Relaxed crystal structures

PdSc7W12O48 (P1), relaxed in r2SCAN:
{"group": "P1", "cell": {"a": 9.573, "b": 9.661, "c": 13.36, "alpha": 90.37, "beta": 90.27, "gamma": 89.87}, "sites": [["Pd", "1a", 0.2519, 0.036, 0.1167], ["Sc", "1a", 0.7521, 0.9696, 0.8838], ["Sc", "1a", 0.2491, 0.5343, 0.3784], ["Sc", "1a", 0.7472, 0.4636, 0.619], ["Sc", "1a", 0.2499, 0.9642, 0.6164], ["Sc", "1a", 0.7493, 0.033, 0.3797], ["Sc", "1a", 0.2495, 0.4689, 0.8807], ["Sc", "1a", 0.7518, 0.5354, 0.1208], ["W", "1a", 0.985, 0.2491, 0.0077], ["W", "1a", 0.0275, 0.7549, 0.0066], ["W", "1a", 0.5239, 0.7472, 0.496], ["W", "1a", 0.4748, 0.2498, 0.4995], ["W", "1a", 0.3987, 0.3679, 0.1424], ["W", "1a", 0.6062, 0.6205, 0.8576], ["W", "1a", 0.103, 0.8809, 0.3529], ["W", "1a", 0.8965, 0.1179, 0.6457], ["W", "1a", 0.1031, 0.6202, 0.6435], ["W", "1a", 0.8925, 0.3797, 0.3556], ["W", "1a", 0.3999, 0.1229, 0.8512], ["W", "1a", 0.5915, 0.8828, 0.1429], ["O", "1a", 0.323, 0.4155, 0.027], ["O", "1a", 0.6849, 0.5728, 0.9726], ["O", "1a", 0.1657, 0.9177, 0.4753], ["O", "1a", 0.8254, 0.0729, 0.5271], ["O", "1a", 0.1795, 0.5784, 0.5265], ["O", "1a", 0.8186, 0.4176, 0.4736], ["O", "1a", 0.3161, 0.0751, 0.9622], ["O", "1a", 0.6716, 0.9315, 0.0295], ["O", "1a", 0.124, 0.8851, 0.0707], ["O", "1a", 0.883, 0.1203, 0.9477], ["O", "1a", 0.3716, 0.3788, 0.4413], ["O", "1a", 0.6272, 0.6199, 0.5562], ["O", "1a", 0.3657, 0.1227, 0.5528], ["O", "1a", 0.6322, 0.8732, 0.4402], ["O", "1a", 0.1381, 0.6333, 0.9462], ["O", "1a", 0.8745, 0.3697, 0.0687], ["O", "1a", 0.0997, 0.1765, 0.1], ["O", "1a", 0.9172, 0.8304, 0.9152], ["O", "1a", 0.4181, 0.6694, 0.4021], ["O", "1a", 0.5808, 0.3255, 0.5946], ["O", "1a", 0.4143, 0.8263, 0.5864], ["O", "1a", 0.585, 0.1721, 0.4088], ["O", "1a", 0.0825, 0.3356, 0.915], ["O", "1a", 0.9206, 0.668, 0.0942], ["O", "1a", 0.4056, 0.8983, 0.1334], ["O", "1a", 0.5841, 0.1013, 0.8644], ["O", "1a", 0.0753, 0.4078, 0.3613], ["O", "1a", 0.9202, 0.5927, 0.637], ["O", "1a", 0.0797, 0.0932, 0.6439], ["O", "1a", 0.9187, 0.9081, 0.3491], ["O", "1a", 0.4233, 0.5941, 0.8645], ["O", "1a", 0.5794, 0.4059, 0.1395], ["O", "1a", 0.3806, 0.1854, 0.1632], ["O", "1a", 0.6378, 0.7984, 0.8345], ["O", "1a", 0.1396, 0.7041, 0.3232], ["O", "1a", 0.8635, 0.2953, 0.6709], ["O", "1a", 0.1347, 0.7967, 0.6718], ["O", "1a", 0.861, 0.2033, 0.3259], ["O", "1a", 0.3616, 0.3, 0.8267], ["O", "1a", 0.6314, 0.7064, 0.1656], ["O", "1a", 0.3186, 0.4661, 0.2387], ["O", "1a", 0.6776, 0.5175, 0.7602], ["O", "1a", 0.1867, 0.9934, 0.2696], ["O", "1a", 0.8218, 0.0147, 0.7413], ["O", "1a", 0.176, 0.5157, 0.7398], ["O", "1a", 0.8162, 0.4897, 0.2642], ["O", "1a", 0.3358, 0.0156, 0.753], ["O", "1a", 0.6605, 0.9871, 0.2404]]}

Sc7NbW12O48 (P1), relaxed in r2SCAN:
{"group": "P1", "cell": {"a": 9.623, "b": 9.727, "c": 13.381, "alpha": 90.1, "beta": 89.95, "gamma": 89.98}, "sites": [["Nb", "1a", 0.25, 0.0325, 0.1176], ["Sc", "1a", 0.7498, 0.9666, 0.8806], ["Sc", "1a", 0.2502, 0.5332, 0.3812], ["Sc", "1a", 0.7495, 0.466, 0.6184], ["Sc", "1a", 0.2509, 0.9661, 0.6181], ["Sc", "1a", 0.7497, 0.0334, 0.3815], ["Sc", "1a", 0.25, 0.467, 0.8806], ["Sc", "1a", 0.7519, 0.5333, 0.1187], ["W", "1a", 0.976, 0.2502, -0.0011], ["W", "1a", 0.0246, 0.7508, 0.0006], ["W", "1a", 0.5245, 0.7498, 0.5002], ["W", "1a", 0.4757, 0.2496, 0.4994], ["W", "1a", 0.3959, 0.3815, 0.1433], ["W", "1a", 0.605, 0.6179, 0.8559], ["W", "1a", 0.1045, 0.8795, 0.3562], ["W", "1a", 0.8952, 0.1193, 0.6442], ["W", "1a", 0.1039, 0.619, 0.6444], ["W", "1a", 0.8956, 0.3809, 0.3551], ["W", "1a", 0.3948, 0.1192, 0.8552], ["W", "1a", 0.6053, 0.8808, 0.1442], ["O", "1a", 0.3189, 0.4286, 0.0285], ["O", "1a", 0.681, 0.5721, 0.9716], ["O", "1a", 0.1824, 0.9257, 0.4716], ["O", "1a", 0.8185, 0.0755, 0.5282], ["O", "1a", 0.1767, 0.573, 0.5276], ["O", "1a", 0.8237, 0.4253, 0.4727], ["O", "1a", 0.3219, 0.0743, 0.9725], ["O", "1a", 0.6794, 0.9263, 0.0277], ["O", "1a", 0.1332, 0.8737, 0.0622], ["O", "1a", 0.8677, 0.129, 0.9387], ["O", "1a", 0.3682, 0.3723, 0.4396], ["O", "1a", 0.632, 0.627, 0.56], ["O", "1a", 0.3721, 0.1255, 0.5611], ["O", "1a", 0.6282, 0.8743, 0.4386], ["O", "1a", 0.1286, 0.6257, 0.9402], ["O", "1a", 0.8736, 0.3742, 0.0628], ["O", "1a", 0.0856, 0.1643, 0.0867], ["O", "1a", 0.919, 0.8346, 0.9113], ["O", "1a", 0.4169, 0.6672, 0.4109], ["O", "1a", 0.5835, 0.3322, 0.5887], ["O", "1a", 0.4178, 0.8304, 0.5912], ["O", "1a", 0.5821, 0.1687, 0.4083], ["O", "1a", 0.0818, 0.3329, 0.9088], ["O", "1a", 0.9159, 0.6701, 0.0905], ["O", "1a", 0.4221, 0.913, 0.1399], ["O", "1a", 0.577, 0.0897, 0.8599], ["O", "1a", 0.0778, 0.4073, 0.358], ["O", "1a", 0.9218, 0.5914, 0.6415], ["O", "1a", 0.0771, 0.092, 0.6376], ["O", "1a", 0.9221, 0.9087, 0.3623], ["O", "1a", 0.4225, 0.5932, 0.8623], ["O", "1a", 0.5782, 0.4068, 0.1382], ["O", "1a", 0.3595, 0.2036, 0.1651], ["O", "1a", 0.6396, 0.7939, 0.8317], ["O", "1a", 0.1358, 0.7023, 0.3319], ["O", "1a", 0.8629, 0.2956, 0.6693], ["O", "1a", 0.1359, 0.7958, 0.6675], ["O", "1a", 0.8625, 0.2045, 0.331], ["O", "1a", 0.3633, 0.2968, 0.8325], ["O", "1a", 0.6343, 0.7036, 0.1669], ["O", "1a", 0.3233, 0.4842, 0.24], ["O", "1a", 0.6766, 0.5135, 0.76], ["O", "1a", 0.1777, 0.9804, 0.2589], ["O", "1a", 0.8224, 0.015, 0.7396], ["O", "1a", 0.1803, 0.5167, 0.7396], ["O", "1a", 0.8192, 0.4852, 0.2611], ["O", "1a", 0.3182, 0.0158, 0.7604], ["O", "1a", 0.6815, 0.9842, 0.2387]]}
